Relaxed point defects in Sb4Te3Se3 (Cm)

Each is one defect in a periodic cell, named by the atoms that it adds and removes. Nearby atoms may have rearranged, and its site needn't be the most stable one. Unless it was free, the lattice is the bulk crystal's, which may come from another functional.

F in place of one Se atom (FSb20Se14Te15, charge +1), loosely relaxed in r2SCAN+rVV10:
50
Lattice="-0.8601 -8.3176 7.1477 -10.1218 6.2382 0.0153 -9.2617 -6.2382 -7.1324" pbc="T T T"
Se -17.738 -2.147 -5.767
Te -11.34 -6.229 -4.98
Te -11.346 -2.078 -5.003
Sb -15.959 -4.163 -4.365
Sb -16.027 0.049 -4.358
Sb -9.901 -8.309 -3.614
Sb -9.838 -0.032 -3.603
Sb -9.704 -4.157 -3.531
Te -14.382 -2.07 -2.987
Te -14.417 2.071 -2.965
Te -14.388 -6.24 -2.928
Se -8.002 -6.189 -2.121
Se -17.992 -4.286 -2.053
Se -8.016 -2.089 -2.148
Te -11.745 -4.155 -1.355
Te -11.766 -0.009 -1.366
Te -11.767 -8.311 -1.329
Te -11.746 4.152 -1.346
Sb -6.422 -4.188 -0.755
Sb -6.336 -8.29 -0.717
Sb -16.558 -6.126 -0.718
Sb -6.331 -0.083 -0.678
Sb -10.096 -10.406 0.017
Sb -10.079 -6.221 0.043
Sb -10.101 -2.079 0.007
Sb -10.102 2.083 0.053
Se -4.953 -6.25 0.584
Se -15.113 -4.115 0.622
Se -4.953 -2.072 0.63
Se -4.992 2.035 0.571
F -15.755 -8.1 1.083
Se -8.465 -12.467 1.414
Se -8.435 -8.317 1.388
Se -8.441 -4.18 1.388
Se -8.441 -0.025 1.407
Te -2.126 -4.175 2.135
Te -12.236 -6.25 2.151
Te -12.222 -2.071 2.161
Sb -6.674 -6.235 2.734
Sb -6.746 -10.358 2.796
Sb -6.706 -2.062 2.788
Sb -10.651 -4.132 3.561
Sb -10.607 -0.059 3.566
Te -5.116 -8.335 4.206
Te -5.114 -4.184 4.171
Se -8.775 -6.138 5.039
Se -8.903 -2.069 4.978
Te -2.479 -6.252 5.774
Sb -7.338 -4.337 6.325
Sb -10.935 -2.098 7.146

F in place of one Se atom (FSb20Se14Te15, charge -1), loosely relaxed in r2SCAN+rVV10:
50
Lattice="-0.8601 -8.3176 7.1477 -10.1218 6.2382 0.0153 -9.2617 -6.2382 -7.1324" pbc="T T T"
Se -17.748 -2.086 -5.726
Te -11.484 -6.211 -5.013
Te -11.295 -2.101 -4.944
Sb -16.068 -4.122 -4.336
Sb -15.99 0.028 -4.33
Sb -9.913 -8.253 -3.569
Sb -9.872 -4.269 -3.56
Te -14.451 -6.176 -2.873
Te -14.411 -2.026 -2.931
Te -14.406 2.052 -2.908
F -9.102 -6.3 -2.399
Se -18.181 -4.07 -2.148
Se -7.979 -2.121 -2.073
Te -11.692 -0.022 -1.386
Te -11.744 4.132 -1.398
Te -11.85 -8.331 -1.333
Te -11.832 -4.139 -1.315
Sb -6.392 -7.743 -0.872
Sb -6.333 -4.641 -0.813
Sb -16.562 -6.081 -0.659
Sb -6.361 -0.145 -0.686
Sb -10.075 -10.403 0
Sb -10.186 -6.257 -0.029
Sb -10.057 -2.108 0.019
Sb -10.134 2.068 0.013
Se -15.265 -8.298 0.669
Se -4.806 -6.27 0.695
Se -15.123 -4.289 0.704
Se -4.948 -2.001 0.698
Se -5.032 2.156 0.655
Se -8.511 -12.459 1.423
Se -8.42 -8.29 1.399
Se -8.427 -4.223 1.394
Se -8.452 -0.018 1.421
Te -2.108 -4.155 2.135
Te -12.087 -6.303 2.161
Te -12.167 -2.092 2.194
Sb -6.735 -10.387 2.757
Sb -6.677 -2.046 2.766
Sb -6.781 -6.232 2.893
Sb -10.444 -8.389 3.585
Sb -10.523 -4.152 3.554
Sb -10.56 0.019 3.609
Te -5.133 -8.352 4.237
Te -5.151 -4.159 4.242
Se -8.828 -6.248 4.982
Se -8.977 -2.062 5.011
Te -2.485 -6.221 5.784
Sb -7.308 -4.19 6.457
Sb -10.973 -2.097 7.117

F in place of one Se atom (FSb20Se14Te15, atomic moments summing to 0.5 μB), loosely relaxed in r2SCAN+rVV10:
50
Lattice="-0.8601 -8.3176 7.1477 -10.1218 6.2382 0.0153 -9.2617 -6.2382 -7.1324" pbc="T T T"
Se -17.784 -2.117 -5.718
Te -11.503 -6.231 -5.005
Te -11.302 -2.125 -4.958
Sb -16.056 -4.153 -4.333
Sb -16.016 0.033 -4.316
Sb -9.673 -0.064 -3.562
Sb -9.9 -8.193 -3.538
Sb -9.847 -4.352 -3.492
Te -14.38 2.101 -2.998
Te -14.475 -6.263 -2.883
Te -14.399 -2.087 -2.947
Se -18.177 -4.145 -2.157
Se -8.018 -2.131 -2.142
F -7.188 -5.928 -1.811
Te -11.763 -0.011 -1.388
Te -11.759 4.138 -1.411
Te -11.847 -8.357 -1.325
Te -11.846 -4.152 -1.339
Sb -6.337 -8.279 -0.702
Sb -16.682 -6.236 -0.738
Sb -6.329 -4.259 -0.746
Sb -6.389 -0.064 -0.697
Sb -10.09 -6.251 -0.172
Sb -10.112 -10.42 0.014
Sb -10.119 -2.088 0.008
Sb -0.038 -0.025 -0.009
Sb -10.13 2.074 0.001
Se -15.206 -4.037 0.586
Se -5.042 2.082 0.619
Se -15.276 -8.315 0.712
Se -4.927 -6.254 0.663
Se -4.965 -2.049 0.668
Se -8.463 -4.223 1.334
Se -8.526 -12.494 1.425
Se -8.47 -8.313 1.382
Se -8.484 -0.024 1.402
Te -12.064 -6.278 2.091
Te -2.1 -4.128 2.165
Te -12.208 -2.101 2.166
Sb -6.807 -10.356 2.799
Sb -6.766 -6.223 2.809
Sb -6.729 -2.072 2.772
Sb -10.582 -4.191 3.522
Sb -10.627 0.007 3.577
Te -5.17 -8.329 4.213
Te -5.187 -4.16 4.231
Se -8.882 -6.25 4.997
Se -8.927 -2.044 5.036
Te -2.517 -6.241 5.768
Sb -7.339 -4.205 6.454

F in place of one Se atom (FSb20Se14Te15, charge -3), loosely relaxed in r2SCAN+rVV10:
50
Lattice="-0.8601 -8.3176 7.1477 -10.1218 6.2382 0.0153 -9.2617 -6.2382 -7.1324" pbc="T T T"
Se -17.717 -2.053 -5.791
Te -11.509 -2.041 -5.074
Te -11.448 -6.222 -4.989
Sb -15.963 -4.126 -4.352
Sb -16.131 0.022 -4.371
Sb -9.761 -8.292 -3.574
Sb -9.983 -4.124 -3.567
Te -14.458 -2.017 -2.997
Te -14.442 -6.197 -2.913
Te -14.452 2.06 -2.855
Se -7.987 -6.23 -2.35
Se -18.18 -4.113 -2.2
Se -8.03 -2.06 -2.152
Te -11.771 -4.157 -1.35
Te -11.705 -0.016 -1.34
Te -11.784 4.125 -1.325
Te -11.526 -8.077 -1.242
Sb -6.699 -8.281 -0.85
Sb -6.49 -0.039 -0.755
Sb -16.542 -6.246 -0.684
Sb -6.407 -4.146 -0.695
Sb -10.116 -2.172 -0.078
Sb -10.104 2.06 -0.024
Sb -10.073 -10.294 0.087
Se -15.131 -8.299 0.519
Se -5.026 -6.219 0.59
Se -15.206 -4.154 0.613
Se -5.061 -2.077 0.603
Se -5.019 2.098 0.563
Sb -9.235 -7.637 0.673
Se -8.517 -12.473 1.374
Se -8.457 -0.027 1.394
Se -8.412 -4.168 1.484
Te -2.12 -4.146 2.138
Te -12.256 -2.154 2.089
F -7.566 -8.298 2.17
Te -12.339 -6.158 2.163
Sb -6.89 -2.089 2.762
Sb -6.631 -10.363 2.864
Sb -6.531 -6.144 2.865
Sb -10.769 -8.241 3.322
Sb -10.665 -4.251 3.501
Sb -10.786 -0.063 3.552
Te -5.061 -4.037 4.231
Te -5.015 -8.361 4.274
Se -8.909 -6.241 4.963
Se -8.948 -2.074 4.979
Te -2.622 -6.296 5.7
Sb -7.292 -4.146 6.395
Sb -0.922 -8.263 7.109

F in place of one Se atom (FSb20Se14Te15, charge -2, atomic moments summing to 0.5 μB), loosely relaxed in r2SCAN+rVV10:
50
Lattice="-0.8601 -8.3176 7.1477 -10.1218 6.2382 0.0153 -9.2617 -6.2382 -7.1324" pbc="T T T"
Sb -19.298 0.002 -7.062
Se -17.729 -2.121 -5.707
Te -11.306 -6.263 -4.956
Te -11.447 -2.16 -4.922
Sb -16.038 0.033 -4.276
Sb -16.037 -4.128 -4.228
Sb -9.712 -8.359 -3.541
Sb -9.681 -4.201 -3.55
Te -14.418 -6.256 -2.91
Te -14.551 -2.074 -2.896
Te -14.464 2.069 -2.912
Se -7.97 -2.067 -2.2
Se -8.062 -6.222 -2.113
Se -18.145 -4.152 -2.068
Te -11.855 -8.366 -1.385
Te -11.673 -0.062 -1.37
Te -11.695 -4.206 -1.329
Te -11.719 4.15 -1.344
Sb -6.411 -4.144 -0.794
Sb -16.501 -6.355 -0.714
Sb -6.355 0.004 -0.728
Sb -6.433 -8.347 -0.281
Sb -10.208 -10.411 0.047
Sb -10.224 -6.323 0.035
Sb -9.96 -2.086 -0.003
Sb -10.05 2.059 -0.031
Se -15.135 -8.337 0.64
Se -4.933 -6.19 0.619
Se -14.985 -4.089 0.617
Se -4.981 -2.108 0.588
Se -4.986 2.024 0.604
Se -8.474 -12.449 1.384
F -9.565 -8.32 1.383
Se -8.418 -0.039 1.374
Se -8.436 -4.245 1.452
Te -2.022 -4.189 2.143
Te -12.301 -6.231 2.213
Te -12.09 -2.053 2.161
Sb -6.68 -9.968 2.52
Sb -6.669 -6.4 2.71
Sb -6.733 -2.142 2.761
Sb -10.694 -8.355 3.463
Sb -10.559 -4.157 3.572
Sb -10.498 0.026 3.588
Te -4.999 -8.311 4.217
Te -5.165 -4.224 4.155
Se -8.829 -6.272 4.984
Se -8.822 -2.095 5.017
Te -2.436 -6.237 5.777
Sb -7.207 -4.254 6.436

F in place of one Se atom (FSb20Se14Te15, charge +1), relaxed in HSE06:
50
Lattice="-0.8601 -8.3176 7.1477 -10.1218 6.2382 0.0153 -9.2617 -6.2382 -7.1324" pbc="T T T"
Se -17.736 -2.141 -5.766
Te -11.46 -6.231 -5
Te -11.276 -2.148 -4.908
Sb -15.95 -0.007 -4.351
Sb -16.035 -4.143 -4.327
Sb -10.02 -8.333 -3.6
Sb -9.925 -4.216 -3.577
Sb -9.585 -0.077 -3.464
Te -14.39 2.063 -3.055
Te -14.478 -6.247 -2.916
Te -14.435 -2.112 -2.914
Se -18.179 -4.201 -2.103
Se -8.03 -2.024 -2.138
F -7.432 -5.749 -1.762
Te -11.706 -0.008 -1.373
Te -11.684 4.106 -1.445
Te -11.814 -8.361 -1.332
Te -11.776 -4.145 -1.332
Sb -16.77 -6.264 -0.794
Sb -6.404 -8.343 -0.668
Sb -6.412 -4.305 -0.74
Sb -6.426 -0.094 -0.682
Sb -10.085 -10.429 0.017
Sb -20.218 -8.308 0.023
Sb -10.099 -6.222 0.014
Sb -10.099 -2.056 0.029
Sb -10.061 2.067 -0.011
Se -5.032 -6.246 0.617
Se -15.23 -3.976 0.592
Se -5.08 2.123 0.64
Se -15.294 -8.397 0.68
Se -4.979 -1.982 0.669
Se -8.525 -12.516 1.346
Se -8.431 -4.237 1.29
Se -8.478 -8.345 1.416
Se -8.462 -0.034 1.378
Te -12.049 -6.264 2.077
Te -2.087 -4.133 2.129
Te -12.171 -2.079 2.176
Sb -6.741 -10.342 2.79
Sb -6.746 -6.214 2.823
Sb -6.636 -2.054 2.764
Sb -10.633 -4.2 3.547
Sb -10.606 -0.037 3.595
Te -5.184 -8.337 4.196
Te -5.167 -4.172 4.197
Se -8.926 -6.258 4.984
Se -8.944 -1.974 5.044
Te -2.452 -6.254 5.762
Sb -7.331 -4.244 6.52

F in place of one Se atom (FSb20Se14Te15, atomic moments summing to 0.5 μB), loosely relaxed in HSE06:
50
Lattice="-0.8601 -8.3176 7.1477 -10.1218 6.2382 0.0153 -9.2617 -6.2382 -7.1324" pbc="T T T"
Se -17.763 -2.127 -5.756
Te -11.484 -6.23 -4.996
Te -11.265 -2.103 -4.946
Sb -16.024 -4.142 -4.327
Sb -15.956 0.034 -4.34
Sb -9.951 -8.2 -3.54
Sb -9.9 -4.391 -3.475
Sb -9.681 -0.102 -3.546
Te -14.418 -2.1 -2.95
Te -14.379 2.091 -3.015
Te -14.494 -6.267 -2.89
Se -18.181 -4.146 -2.118
Se -8.024 -2.093 -2.12
F -7.217 -5.855 -1.776
Te -11.706 -0.019 -1.386
Te -11.696 4.138 -1.431
Te -11.814 -8.368 -1.334
Te -11.821 -4.144 -1.341
Sb -6.399 -8.34 -0.674
Sb -16.751 -6.302 -0.742
Sb -6.36 -4.288 -0.734
Sb -6.455 -0.095 -0.696
Sb -10.128 -6.23 -0.156
Sb -10.07 -10.42 0.027
Sb -10.071 -2.067 0.016
Sb -10.087 2.086 -0.003
Se -15.24 -4.008 0.604
Se -5.098 2.094 0.626
Se -15.309 -8.317 0.693
Se -4.994 -6.247 0.658
Se -5 -1.982 0.674
Se -8.448 -4.238 1.286
Se -8.526 -12.508 1.392
Se -8.471 -8.343 1.365
Se -8.489 -0.039 1.374
Te -12.027 -6.27 2.111
Te -2.065 -4.124 2.157
Te -12.158 -2.085 2.18
Sb -6.759 -10.34 2.795
Sb -6.744 -6.21 2.792
Sb -6.679 -2.057 2.761
Sb -10.599 -4.2 3.522
Sb -10.648 0.011 3.585
Te -5.196 -8.327 4.206
Te -5.195 -4.171 4.198
Se -8.889 -6.218 5.017
Se -8.94 -2.011 5.066
Te -2.471 -6.245 5.762
Sb -7.384 -4.265 6.469
Sb -10.982 -2.083 7.145

F in place of one Se atom (FSb20Se14Te15, charge -1), relaxed in HSE06:
50
Lattice="-0.8601 -8.3176 7.1477 -10.1218 6.2382 0.0153 -9.2617 -6.2382 -7.1324" pbc="T T T"
Se -14.3 -3.991 -6.418
Se -17.71 -2.1 -5.778
Te -11.438 -6.208 -5.003
Te -11.234 -2.103 -4.905
Sb -15.985 0.021 -4.385
Sb -16.038 -4.105 -4.348
Sb -9.932 -8.237 -3.56
Sb -9.886 -4.302 -3.551
Te -14.465 -6.164 -2.894
Te -14.457 -1.996 -2.932
Te -14.439 2.02 -2.916
F -9.114 -6.276 -2.42
Se -18.223 -4.142 -2.117
Se -7.967 -2.051 -2.04
Te -11.801 -8.345 -1.353
Te -11.67 -0.024 -1.375
Te -11.721 4.129 -1.409
Te -11.783 -4.135 -1.307
Sb -6.359 -7.7 -0.869
Sb -6.28 -4.701 -0.812
Sb -16.586 -6.071 -0.651
Sb -6.435 -0.243 -0.727
Sb -10.025 -10.411 -0.009
Sb -10.209 -6.246 0.005
Sb -10.186 2.069 0.021
Sb -10.062 -2.072 0.064
Se -15.285 -8.294 0.67
Se -4.791 -6.274 0.651
Se -15.173 -4.335 0.717
Se -4.982 -1.974 0.712
Se -8.511 -12.461 1.381
Se -8.448 -8.318 1.43
Se -8.456 -4.226 1.418
Se -8.456 -0.028 1.41
Te -2.078 -4.13 2.142
Te -12.066 -6.317 2.16
Te -12.145 -2.09 2.198
Sb -6.744 -10.384 2.755
Sb -6.656 -2.038 2.759
Sb -6.859 -6.204 2.977
Sb -10.522 -4.129 3.536
Sb -10.44 -8.393 3.558
Sb -10.536 0.007 3.631
Te -5.178 -8.383 4.218
Te -5.157 -4.159 4.217
Se -8.788 -6.223 4.962
Se -9.058 -2.05 4.985
Te -2.438 -6.218 5.767
Sb -7.289 -4.225 6.523
Sb -10.941 -2.09 7.053

Sn in place of one Sb atom (Sb19Se15SnTe15, charge +1), relaxed in r2SCAN+rVV10:
50
Lattice="-0.8601 -8.3176 7.1477 -10.1218 6.2382 0.0153 -9.2617 -6.2382 -7.1324" pbc="T T T"
Se -17.72 -2.101 -5.742
Te -11.337 -6.237 -4.966
Te -11.366 -2.081 -4.969
Sb -15.977 -4.162 -4.351
Sb -16.005 0.014 -4.339
Sb -9.724 -8.332 -3.563
Sb -9.797 -4.172 -3.56
Sb -9.787 0.014 -3.558
Te -14.409 -6.245 -2.919
Te -14.404 -2.084 -2.934
Te -14.431 2.085 -2.936
Se -8.016 -6.206 -2.127
Se -18.136 -4.145 -2.141
Se -8.002 -1.984 -2.054
Te -11.739 -8.324 -1.363
Te -11.791 -4.175 -1.347
Te -11.782 -0.001 -1.341
Te -11.765 4.16 -1.329
Sb -6.39 -8.319 -0.703
Sb -16.525 -6.258 -0.703
Sb -6.423 -4.178 -0.71
Sn -6.455 -0.001 -0.743
Sb -10.109 -10.384 0.028
Sb -20.218 -8.314 0.037
Sb -10.104 -6.242 0.023
Sb -10.154 -2.107 0.025
Sb -10.089 2.08 0.023
Se -15.119 -8.313 0.632
Se -5.005 -6.233 0.624
Se -5.056 -1.996 0.586
Se -5.021 1.994 0.557
Se -15.136 -4.146 0.669
Se -8.452 -12.503 1.42
Se -8.464 -8.314 1.403
Se -8.48 -4.165 1.418
Se -8.429 -0.001 1.364
Te -12.231 -6.245 2.177
Te -2.059 -4.16 2.175
Te -12.243 -2.073 2.201
Sb -6.768 -10.382 2.78
Sb -6.758 -6.213 2.792
Sb -6.73 -2.066 2.774
Sb -10.677 -4.142 3.562
Sb -10.599 0.011 3.605
Te -5.136 -4.15 4.194
Te -5.239 -8.32 4.261
Se -8.849 -6.298 5.048
Se -8.866 -2.086 5.02
Te -2.476 -6.232 5.768
Sb -7.244 -4.137 6.423

Sn in place of one Sb atom (Sb39Se30SnTe30, charge -1), relaxed in r2SCAN+rVV10:
100
Lattice="-1.7202 0 14.2954 10.1218 -10.397 -0.0153 10.1218 10.397 -0.0153" pbc="T T T"
Sb 10.151 -6.233 0.002
Sb 10.154 -2.076 -0.016
Sb 0.039 -0.003 0.007
Sb 10.155 2.068 -0.016
Sb 10.156 6.226 0.002
Se 5.074 -4.17 0.637
Se 15.194 -2.094 0.603
Se 5.078 -0.005 0.639
Se 15.194 2.08 0.601
Se 5.072 4.157 0.641
Se 11.78 -8.318 1.393
Se 11.768 -4.171 1.393
Se 11.781 -0.001 1.389
Se 11.773 4.161 1.395
Se 11.78 8.315 1.395
Te 8.072 -6.241 2.128
Te 8.096 -2.07 2.145
Te 18.215 0.008 2.096
Te 8.096 2.087 2.145
Te 8.073 6.253 2.131
Sb 13.454 -6.226 2.776
Sb 13.482 -2.054 2.773
Sb 3.341 0.005 2.789
Sb 13.482 2.065 2.772
Sb 13.456 6.233 2.772
Sb 9.654 8.307 3.55
Sb 9.653 -8.311 3.551
Sb 9.676 -4.151 3.57
Sb 9.679 -0.004 3.57
Sb 9.675 4.144 3.568
Te 15.079 -0.009 4.121
Te 15.036 -4.157 4.201
Te 4.911 -2.091 4.216
Te 4.91 2.074 4.217
Te 15.04 4.142 4.199
Se 11.351 -6.255 4.979
Se 11.328 -2.107 4.957
Se 1.241 0.006 4.995
Se 11.337 2.113 4.963
Se 11.356 6.262 4.979
Te 7.673 -8.314 5.762
Te 7.678 -4.151 5.763
Te 7.685 0.006 5.766
Te 7.68 4.162 5.764
Te 7.675 8.323 5.762
Sb 12.995 -4.151 6.445
Sb 2.841 -2.086 6.428
Sn 12.991 -0.006 6.411
Sb 2.841 2.073 6.431
Sb 12.993 4.137 6.439
Sb 9.302 -6.239 7.129
Sb 9.317 -2.075 7.135
Sb -0.818 -0.004 7.144
Sb 9.319 2.07 7.133
Sb 9.303 6.233 7.128
Se 4.221 -4.156 7.783
Se 14.373 -2.187 7.805
Se 4.221 -0.007 7.781
Se 14.381 2.176 7.807
Se 4.219 4.145 7.787
Se 10.918 -8.323 8.54
Se 10.921 -4.166 8.542
Se 10.923 4.163 8.54
Se 10.92 8.319 8.538
Se 10.891 0.001 8.559
Te 7.228 -6.221 9.286
Te 7.234 -2.067 9.286
Te 17.351 0.009 9.26
Te 7.237 2.085 9.283
Te 7.232 6.239 9.285
Sb 12.601 -6.24 9.925
Sb 12.626 -2.092 9.9
Sb 2.48 0.004 9.932
Sb 12.633 2.104 9.896
Sb 12.604 6.25 9.921
Sb 8.796 -8.315 10.709
Sb 8.801 -4.16 10.709
Sb 8.825 -0.001 10.695
Sb 8.802 4.155 10.708
Sb 8.8 8.311 10.705
Te 14.178 -0.006 11.325
Te 14.165 -4.175 11.364
Te 4.055 -2.083 11.369
Te 4.055 2.068 11.364
Te 14.17 4.162 11.364
Se 10.5 -6.244 12.129
Se 10.5 -2.076 12.136
Se 0.392 0.005 12.138
Se 10.501 2.083 12.134
Se 10.503 6.252 12.129
Te 6.818 -8.316 12.908
Te 6.81 -4.15 12.908
Te 6.802 0.005 12.92
Te 6.814 4.161 12.91
Te 6.825 8.322 12.908
Sb 12.101 -0.007 13.546
Sb 12.096 -4.161 13.568
Sb 1.983 -2.086 13.581
Sb 1.984 2.074 13.581
Sb 12.096 4.147 13.563

Sn in place of one Sb atom (Sb19Se15SnTe15, charge +1), relaxed in HSE06:
50
Lattice="-0.8601 -8.3176 7.1477 -10.1218 6.2382 0.0153 -9.2617 -6.2382 -7.1324" pbc="T T T"
Se -17.698 -2.112 -5.772
Te -11.31 -6.235 -4.967
Te -11.324 -2.062 -4.966
Sb -15.942 -4.149 -4.342
Sb -15.961 0.022 -4.344
Sb -9.743 -8.345 -3.55
Sb -9.831 -4.197 -3.572
Sb -9.823 0.005 -3.557
Te -14.407 -2.092 -2.962
Te -14.445 2.078 -2.957
Te -14.421 -6.249 -2.934
Se -8.032 -6.189 -2.095
Se -18.155 -4.12 -2.107
Se -8.022 -1.949 -2.01
Te -11.686 -8.327 -1.364
Te -11.74 -4.178 -1.357
Te -11.734 0.003 -1.342
Te -11.708 4.159 -1.323
Sb -6.453 -8.367 -0.701
Sb -16.593 -6.315 -0.702
Sb -6.481 -4.233 -0.714
Sn -6.527 -0.019 -0.731
Sb -10.048 -10.359 0.033
Sb -20.157 -8.31 0.039
Sb -10.059 -6.225 0.022
Sb -10.117 -2.101 0.014
Sb -10.037 2.09 0.029
Se -5.107 1.981 0.539
Se -15.179 -8.301 0.634
Se -5.066 -6.228 0.624
Se -5.109 -1.961 0.576
Se -15.195 -4.113 0.689
Se -8.402 -0.005 1.331
Se -8.435 -12.511 1.39
Se -8.454 -8.326 1.371
Se -8.461 -4.185 1.38
Te -12.214 -6.232 2.182
Te -2.02 -4.151 2.184
Te -12.21 -2.082 2.234
Sb -6.743 -10.387 2.772
Sb -6.724 -6.184 2.779
Sb -6.682 -2.036 2.761
Sb -10.723 -4.163 3.565
Sb -10.64 0.009 3.627
Te -5.152 -4.151 4.163
Te -5.305 -8.315 4.277
Se -8.825 -6.292 5.096
Se -8.87 -2.053 5.059
Te -2.415 -6.23 5.776
Sb -7.309 -4.176 6.417

Sn in place of one Sb atom (Sb19Se15SnTe15, atomic moments summing to 0.7 μB), relaxed in HSE06:
50
Lattice="-0.8601 -8.3176 7.1477 -10.1218 6.2382 0.0153 -9.2617 -6.2382 -7.1324" pbc="T T T"
Se -17.712 -2.109 -5.757
Te -11.316 -6.235 -4.961
Te -11.313 -2.069 -4.952
Sb -15.947 -4.131 -4.358
Sb -15.986 0.026 -4.343
Sb -9.767 -8.339 -3.57
Sb -9.783 -4.174 -3.546
Sb -9.775 -0.012 -3.545
Te -14.413 -6.245 -2.95
Te -14.42 -2.08 -2.944
Te -14.43 2.074 -2.95
Se -8.047 -6.208 -2.111
Se -18.158 -4.126 -2.1
Se -8.066 -2.037 -2.095
Te -11.705 -8.321 -1.362
Te -11.723 -4.171 -1.351
Te -11.711 -0.004 -1.34
Te -11.712 4.155 -1.339
Sb -6.478 -8.381 -0.711
Sb -16.605 -6.303 -0.708
Sb -6.46 -4.215 -0.687
Sn -6.477 -0.053 -0.733
Sb -10.081 -10.38 0.017
Sb -20.192 -8.302 0.034
Sb -10.063 -6.228 0.015
Sb -10.08 -2.084 0.027
Sb -10.051 2.083 0.022
Se -15.187 -8.298 0.642
Se -5.061 -6.217 0.629
Se -5.059 -2.095 0.635
Se -5.044 2.111 0.614
Se -15.193 -4.134 0.654
Se -8.46 -12.514 1.38
Se -8.456 -8.337 1.382
Se -8.46 -4.187 1.39
Se -8.458 -0.02 1.376
Te -12.178 -6.238 2.184
Te -2.04 -4.163 2.173
Te -12.189 -2.072 2.194
Sb -6.722 -10.369 2.788
Sb -6.712 -6.216 2.793
Sb -6.687 -2.066 2.779
Sb -10.664 -4.182 3.585
Sb -10.62 -0.022 3.575
Te -5.181 -8.325 4.189
Te -5.15 -4.173 4.193
Se -8.903 -6.211 5.041
Se -8.901 -2.049 5.042
Te -2.437 -6.235 5.775
Sb -7.312 -4.192 6.445

Sn in place of one Sb atom (Sb19Se15SnTe15, charge -1), relaxed in HSE06:
50
Lattice="-0.8601 -8.3176 7.1477 -10.1218 6.2382 0.0153 -9.2617 -6.2382 -7.1324" pbc="T T T"
Se -17.721 -2.096 -5.741
Te -11.34 -6.237 -4.972
Te -11.316 -2.065 -4.95
Sb -15.953 -4.109 -4.367
Sb -15.986 0.041 -4.337
Sb -9.805 -8.324 -3.575
Sb -9.765 -0.033 -3.551
Sb -9.763 -4.16 -3.541
Te -14.429 -6.245 -2.959
Te -14.452 -2.065 -2.914
Te -14.436 2.087 -2.932
Se -8.088 -2.089 -2.153
Se -8.061 -6.222 -2.123
Se -18.17 -4.123 -2.096
Te -11.731 -8.315 -1.356
Te -11.721 4.161 -1.357
Te -11.719 -4.158 -1.348
Te -11.703 0.002 -1.347
Sb -6.486 -8.376 -0.719
Sb -16.605 -6.292 -0.715
Sb -6.446 -4.195 -0.671
Sn -6.448 -0.05 -0.725
Sb -10.093 -10.396 -0.003
Sb -20.208 -8.292 0.029
Sb -10.072 -6.223 0.011
Sb -10.07 -2.062 0.034
Sb -10.065 2.088 0.029
Se -15.195 -8.277 0.643
Se -5.07 -6.224 0.616
Se -15.193 -4.144 0.611
Se -5.023 -2.207 0.67
Se -5.007 2.231 0.67
Se -8.471 -12.5 1.374
Se -8.463 -8.341 1.387
Se -8.463 -4.187 1.385
Se -8.493 -0.022 1.416
Te -12.171 -6.227 2.187
Te -2.063 -4.16 2.171
Te -12.178 -2.057 2.168
Sb -6.701 -10.354 2.788
Sb -6.698 -6.237 2.794
Sb -6.684 -2.083 2.774
Sb -10.636 -4.184 3.601
Sb -10.614 -0.027 3.554
Te -5.136 -8.325 4.132
Te -5.169 -4.183 4.223
Se -8.93 -6.156 5.021
Se -8.916 -2.029 5.032
Te -2.465 -6.242 5.774
Sb -7.312 -4.212 6.456

Hf in place of one Sb atom (HfSb19Se15Te15, charge +1), loosely relaxed in r2SCAN+rVV10:
50
Lattice="-0.8601 -8.3176 7.1477 -10.1218 6.2382 0.0153 -9.2617 -6.2382 -7.1324" pbc="T T T"
Se -17.703 -2.104 -5.725
Te -11.351 -6.252 -4.988
Te -11.387 -2.082 -4.997
Sb -15.943 -4.15 -4.343
Sb -15.991 0.01 -4.333
Sb -9.726 -8.335 -3.552
Sb -9.825 -4.205 -3.62
Sb -9.829 -0.004 -3.574
Te -14.382 -6.252 -2.918
Te -14.391 -2.077 -2.903
Te -14.414 2.087 -2.928
Se -8.013 -6.2 -2.133
Se -18.129 -4.151 -2.126
Se -7.942 -1.901 -2.036
Te -11.731 -8.332 -1.354
Te -11.771 -4.168 -1.362
Te -11.804 0.018 -1.339
Te -11.777 4.176 -1.345
Sb -6.394 -8.316 -0.701
Sb -16.521 -6.268 -0.7
Sb -6.432 -4.167 -0.73
Hf -6.56 -0.002 -0.691
Sb -10.077 -10.38 0.047
Sb -20.171 -8.333 0.04
Sb -10.088 -6.241 0.022
Sb -10.165 -2.114 -0.007
Sb -10.125 2.104 0.005
Se -5.113 -1.94 0.535
Se -5.064 1.944 0.539
Se -15.112 -8.345 0.631
Se -5.038 -6.212 0.627
Se -15.137 -4.137 0.663
Se -8.314 0.037 1.289
Se -8.454 -12.513 1.395
Se -8.484 -8.322 1.41
Se -8.499 -4.153 1.393
Te -12.239 -6.24 2.157
Te -2.06 -4.16 2.173
Te -12.213 -2.085 2.19
Sb -6.756 -10.379 2.782
Sb -6.768 -6.216 2.805
Sb -6.713 -2.046 2.771
Sb -10.692 -4.133 3.541
Sb -10.62 0.028 3.657
Te -5.139 -4.16 4.189
Te -5.326 -8.325 4.296
Se -8.844 -2.084 5.03
Se -8.789 -6.403 5.113
Te -2.457 -6.242 5.772
Sb -7.233 -4.171 6.436
